Relaxed surfaces of ZnAl2Se4 (I-4)

Miller indices refer to the conventional cell with roughly a = 5.5 Å, c = 10.8 Å. A slab's termination, or an adsorbate's site, needn't be the most stable one. Unless it was free, the lattice is the bulk crystal's, which may come from another functional.

A (101) slab (6 Al, 12 Se and 3 Zn atoms), relaxed in r2SCAN+rVV10 with the first 7 atoms held:
21
Lattice="5.5349 0 0 -2.7675 6.0918 0 0 0 27.5157" pbc="T T F"
Se 1.406 5.519 11.901
Zn 2.767 3.577 12.549
Se 1.308 1.68 13.109
Al 0 5.995 13.781
Se -1.406 4.193 14.5
Al 0 2.32 15.014
Se 4.226 0.403 15.615
Se 4.114 1.946 6.88
Zn 5.199 0.288 8.077
Se 1.318 4.228 8.162
Al 2.847 2.442 8.731
Se 1.448 0.665 9.646
Al -0.017 4.802 10.048
Se 4.202 2.93 10.71
Se 1.375 2.991 16.892
Zn 2.792 1.114 17.429
Se -1.343 5.207 18.028
Al 0.038 3.371 18.827
Se 4.089 1.607 19.533
Al 2.418 5.624 19.454
Se 1.385 3.978 20.668

A (100) slab (8 Al, 16 Se and 4 Zn atoms), relaxed in r2SCAN+rVV10:
28
Lattice="5.5349 0 0 0 10.8538 0 0 0 25.1604" pbc="T T F"
Se 1.306 6.698 6.814
Se 4.192 9.564 6.939
Al 0.037 8.074 8.152
Zn 2.428 5.889 8.654
Al 3.136 10.403 8.761
Se 4.166 1.459 9.713
Se 1.317 3.986 9.764
Se 1.344 9.388 9.823
Se 4.218 6.908 9.859
Zn 0.029 0.049 11.219
Al 2.751 2.721 11.21
Al 5.509 5.402 11.172
Se 1.393 6.859 12.477
Se 4.213 4.003 12.61
Se 4.089 9.43 12.55
Se 1.375 1.432 12.684
Zn 2.739 5.476 13.941
Al 0.017 8.147 13.951
Al 2.793 10.829 13.989
Se 4.085 1.482 15.301
Se 1.424 3.961 15.337
Se 4.136 6.886 15.448
Se 1.45 9.413 15.396
Al 5.167 4.976 16.4
Zn 0.339 0.462 16.507
Al 2.73 2.647 17.008
Se 4.111 4.137 18.222
Se 1.462 1.271 18.346

A (101) slab (6 Al, 12 Se and 3 Zn atoms), relaxed in r2SCAN+rVV10 with the first 9 atoms held:
21
Lattice="5.5349 0 0 -2.7675 6.0918 0 0 0 28.172" pbc="T T F"
Zn 2.767 3.577 11.34
Se 1.308 1.68 11.901
Al 0 5.995 12.573
Se -1.406 4.193 13.292
Al 0 2.32 13.806
Se 4.226 0.403 14.407
Se 1.406 3.004 15.623
Zn 2.767 1.063 16.271
Se -1.459 5.258 16.832
Se 1.362 4.233 7
Se 1.321 0.512 8.104
Al 2.397 2.524 8.116
Al -0.009 4.889 8.786
Se -1.28 2.91 9.534
Se 1.391 5.504 10.722
Al -0.012 3.443 17.448
Se 4.09 1.687 18.262
Al 2.807 5.949 18.749
Se 1.483 3.952 19.322
Zn -0.082 5.36 20.212
Se 0.929 0.472 20.85

A (121) slab (10 Al, 20 Se and 5 Zn atoms), relaxed in r2SCAN+rVV10 with the first 13 atoms held:
35
Lattice="6.691 0 0 0.177 10.2961 0 0 0 26.6377" pbc="T T F"
Se 1.166 6.01 11.247
Al 5.635 5.168 11.553
Se 0.218 9.541 11.797
Zn 4.579 8.848 12.156
Se 5.486 2.942 12.428
Se 4.576 6.602 13.154
Al 2.289 5.912 13.363
Se 3.278 0.138 13.66
Al 1.233 9.592 13.966
Se 2.33 3.669 14.21
Zn 6.691 2.975 14.57
Se 1.085 7.366 14.841
Se 6.689 0.729 15.568
Se 2.329 0.591 6.865
Se 6.595 7.784 7.484
Zn 0.502 10.048 7.74
Se 5.596 1.495 8.768
Al 3.333 0.668 8.915
Al 4.87 7.464 8.875
Se 4.652 5.103 9.34
Se 3.338 8.783 10.029
Zn 2.533 4.339 10.234
Se 2.28 2.044 10.669
Al 6.637 1.482 10.913
Al 4.359 0.152 15.834
Se 5.49 4.56 15.952
Al 3.293 3.621 16.421
Se 4.493 8.167 16.644
Zn 2.17 7.535 17.126
Se 3.321 1.529 17.411
Al 6.65 4.921 17.931
Se 2.273 5.133 18.014
Al 5.936 7.89 18.484
Se 1.165 9.052 18.667
Se 5.495 5.903 19.648

A (102) slab (12 Al, 24 Se and 6 Zn atoms), relaxed in r2SCAN+rVV10 with the first 14 atoms held:
42
Lattice="5.5349 0 0 0 15.5031 0 0 0 23.8082" pbc="T T F"
Se 1.308 15.35 10.845
Zn 2.767 1.823 10.917
Se 1.406 3.87 10.92
Se 1.459 7.566 10.877
Al 2.767 9.575 10.917
Al 2.767 13.451 10.917
Se 1.361 11.514 11.026
Se 4.076 5.622 12.783
Se 4.226 13.341 12.814
Al 0 3.723 12.854
Zn 0 7.599 12.854
Se 4.174 9.645 12.858
Al 0 15.35 12.854
Se 4.128 1.786 12.963
Se 1.709 15.498 6.341
Se 1.213 11.687 6.792
Se 1.219 7.748 6.874
Se 1.325 3.787 6.986
Al 2.361 13.514 7.424
Al 2.513 1.809 7.45
Zn 2.447 5.954 7.598
Al 0.075 7.767 8.889
Se 4.053 9.597 8.886
Zn 0.08 11.485 8.872
Se 4.295 1.735 8.963
Al 5.506 3.831 9.002
Se 4.14 13.63 8.987
Se 4.185 5.767 9.193
Se 1.403 11.386 14.632
Se 1.45 3.58 14.73
Al 2.807 9.35 14.819
Zn 2.732 13.399 14.765
Se 1.454 15.478 14.774
Al 2.827 5.61 14.895
Se 1.321 7.52 14.933
Al 5.165 11.36 16.123
Zn 5.163 3.664 16.363
Al 5.276 15.44 16.389
Se 4.106 9.474 16.797
Se 4.145 13.383 16.85
Se 3.968 5.584 16.889
Se 4.426 1.677 17.483
